Relaxed crystal structures

Bi3Sb (Im-3m), relaxed in r2SCAN+rVV10:
{"group": "Im-3m", "cell": {"a": 6.396}, "sites": [["Sb", "2a", 0, 0, 0], ["Bi", "6b", 0, 0.5, 0.5]]}

Bi8Sb (P-3m1), relaxed in r2SCAN+rVV10:
{"group": "P-3m1", "cell": {"a": 4.56, "c": 16.641}, "sites": [["Sb", "1a", 0, 0, 0], ["Bi", "2d", "1/3", "2/3", 0.1055], ["Bi", "2d", "2/3", "1/3", 0.2195], ["Bi", "2c", 0, 0, 0.3307], ["Bi", "2d", "1/3", "2/3", 0.4443]]}

LaBi6Se2 (P-3m1), relaxed in r2SCAN+rVV10:
{"group": "P-3m1", "cell": {"a": 4.402, "c": 18.103}, "sites": [["La", "1a", 0, 0, 0], ["Se", "2d", "1/3", "2/3", 0.089], ["Bi", "2d", "2/3", "1/3", 0.2198], ["Bi", "2c", 0, 0, 0.3122], ["Bi", "2d", "1/3", "2/3", 0.4535]]}

Bi13As2 (P-3m1), relaxed in r2SCAN+rVV10:
{"group": "P-3m1", "cell": {"a": 4.343, "c": 30.067}, "sites": [["Bi", "1a", 0, 0, 0], ["Bi", "2d", "1/3", "2/3", 0.0661], ["Bi", "2d", "2/3", "1/3", 0.1408], ["Bi", "2c", 0, 0, 0.201], ["Bi", "2d", "1/3", "2/3", 0.2826], ["Bi", "2d", "2/3", "1/3", 0.3404], ["As", "2c", 0, 0, 0.4123], ["Bi", "2d", "1/3", "2/3", 0.4577]]}

Bi3As (R-3m), relaxed in r2SCAN+rVV10:
{"group": "R-3m", "cell": {"a": 4.337, "c": 46.834}, "sites": [["Bi", "6c", 0, 0, 0.3062], ["As", "6c", 0, 0, 0.056], ["Bi", "6c", 0, 0, 0.436], ["Bi", "6c", 0, 0, 0.1943]]}

PbBi4Se (P3m1), relaxed in r2SCAN+rVV10:
{"group": "P3m1", "cell": {"a": 4.446, "c": 11.84}, "sites": [["Pb", "1a", 0, 0, 0], ["Se", "1b", "1/3", "2/3", 0.1139], ["Bi", "1c", "2/3", "1/3", 0.3081], ["Bi", "1a", 0, 0, 0.4472], ["Bi", "1b", "1/3", "2/3", 0.6545], ["Bi", "1c", "2/3", "1/3", 0.793]]}

Bi13Sb2 (P-3m1), relaxed in r2SCAN+rVV10:
{"group": "P-3m1", "cell": {"a": 4.426, "c": 30.084}, "sites": [["Bi", "1a", 0, 0, 0], ["Bi", "2d", "1/3", "2/3", 0.0647], ["Bi", "2d", "2/3", "1/3", 0.1362], ["Bi", "2c", 0, 0, 0.1959], ["Bi", "2d", "1/3", "2/3", 0.273], ["Bi", "2d", "2/3", "1/3", 0.3301], ["Sb", "2c", 0, 0, 0.4057], ["Bi", "2d", "1/3", "2/3", 0.4586]]}

Bi13Sb2 (C2/m), relaxed in r2SCAN+rVV10:
{"group": "C2/m", "cell": {"a": 8.319, "b": 4.372, "c": 28.341, "beta": 93.99}, "sites": [["Bi", "2a", 0, 0, 0], ["Bi", "4i", 0.0182, 0, 0.1982], ["Bi", "4i", 0.3147, 0, 0.2704], ["Bi", "4i", 0.314, 0, 0.6666], ["Bi", "4i", 0.3411, 0, 0.0654], ["Bi", "4i", 0.3456, 0, 0.8656], ["Bi", "4i", 0.3536, 0, 0.463], ["Sb", "4i", 0.0247, 0, 0.5965]]}

Bi13As2 (C2/m), relaxed in r2SCAN+rVV10:
{"group": "C2/m", "cell": {"a": 8.297, "b": 4.304, "c": 27.834, "beta": 93.79}, "sites": [["Bi", "2a", 0, 0, 0], ["Bi", "4i", 0.3413, 0, 0.0673], ["Bi", "4i", 0.6489, 0, 0.1383], ["Bi", "4i", 0.0194, 0, 0.2051], ["As", "4i", 0.2994, 0, 0.2682], ["Bi", "4i", 0.6879, 0, 0.3231], ["Bi", "4i", 0.9793, 0, 0.3977], ["Bi", "4i", 0.3541, 0, 0.4626]]}

Bi17As2 (C2/m), relaxed in r2SCAN+rVV10:
{"group": "C2/m", "cell": {"a": 8.316, "b": 4.36, "c": 35.123, "beta": 91.36}, "sites": [["Bi", "2a", 0, 0, 0], ["Bi", "4i", 0.6772, 0, 0.0527], ["Bi", "4i", 0.3887, 0, 0.108], ["Bi", "4i", 0.0349, 0, 0.1609], ["As", "4i", 0.7704, 0, 0.2093], ["Bi", "4i", 0.3943, 0, 0.253], ["Bi", "4i", 0.1223, 0, 0.3106], ["Bi", "4i", 0.7641, 0, 0.362], ["Bi", "4i", 0.4919, 0, 0.4198], ["Bi", "4i", 0.1359, 0, 0.471]]}

Bi17As2 (R3), relaxed in r2SCAN+rVV10:
{"group": "R3", "cell": {"a": 19.363, "c": 12.017}, "sites": [["As", "3a", 0, 0, 0.222], ["As", "9b", 0.0557, 0.4244, 0.2132], ["Bi", "9b", 0.1087, 0.8454, 0.2227], ["Bi", "9b", 0.2094, 0.6858, 0.2279], ["Bi", "9b", 0.9448, 0.5754, 0.2215], ["Bi", "9b", 0.8963, 0.1586, 0.2242], ["Bi", "9b", 0.7926, 0.3157, 0.2263], ["Bi", "3a", 0, 0, 0.7608], ["Bi", "9b", 0.0423, 0.4105, 0.7579], ["Bi", "9b", 0.1069, 0.843, 0.7521], ["Bi", "9b", 0.2195, 0.6824, 0.7646], ["Bi", "9b", 0.9488, 0.5808, 0.7554], ["Bi", "9b", 0.8974, 0.1686, 0.7579], ["Bi", "9b", 0.7924, 0.3142, 0.7617]]}

Bi17As2 (R3m), relaxed in r2SCAN+rVV10:
{"group": "R3m", "cell": {"a": 4.439, "c": 226.491}, "sites": [["Bi", "3a", 0, 0, 0], ["As", "3a", 0, 0, 0.3391], ["Bi", "3a", 0, 0, 0.6818], ["As", "3a", 0, 0, 0.0209], ["Bi", "3a", 0, 0, 0.3637], ["As", "3a", 0, 0, 0.7029], ["Bi", "3a", 0, 0, 0.0456], ["As", "3a", 0, 0, 0.3848], ["Bi", "3a", 0, 0, 0.7274], ["Bi", "3a", 0, 0, 0.0682], ["Bi", "3a", 0, 0, 0.4123], ["Bi", "3a", 0, 0, 0.753], ["Bi", "3a", 0, 0, 0.0972], ["Bi", "3a", 0, 0, 0.4379], ["Bi", "3a", 0, 0, 0.7821], ["Bi", "3a", 0, 0, 0.1227], ["Bi", "3a", 0, 0, 0.467], ["Bi", "3a", 0, 0, 0.8076], ["Bi", "3a", 0, 0, 0.1518], ["Bi", "3a", 0, 0, 0.4924], ["Bi", "3a", 0, 0, 0.8367], ["Bi", "3a", 0, 0, 0.1773], ["Bi", "3a", 0, 0, 0.5215], ["Bi", "3a", 0, 0, 0.8621], ["Bi", "3a", 0, 0, 0.2064], ["Bi", "3a", 0, 0, 0.547], ["Bi", "3a", 0, 0, 0.8912], ["Bi", "3a", 0, 0, 0.2318], ["Bi", "3a", 0, 0, 0.576], ["Bi", "3a", 0, 0, 0.9166], ["Bi", "3a", 0, 0, 0.2609], ["Bi", "3a", 0, 0, 0.6015], ["Bi", "3a", 0, 0, 0.9457], ["Bi", "3a", 0, 0, 0.2863], ["Bi", "3a", 0, 0, 0.6305], ["Bi", "3a", 0, 0, 0.9711], ["Bi", "3a", 0, 0, 0.3153], ["Bi", "3a", 0, 0, 0.6559]]}
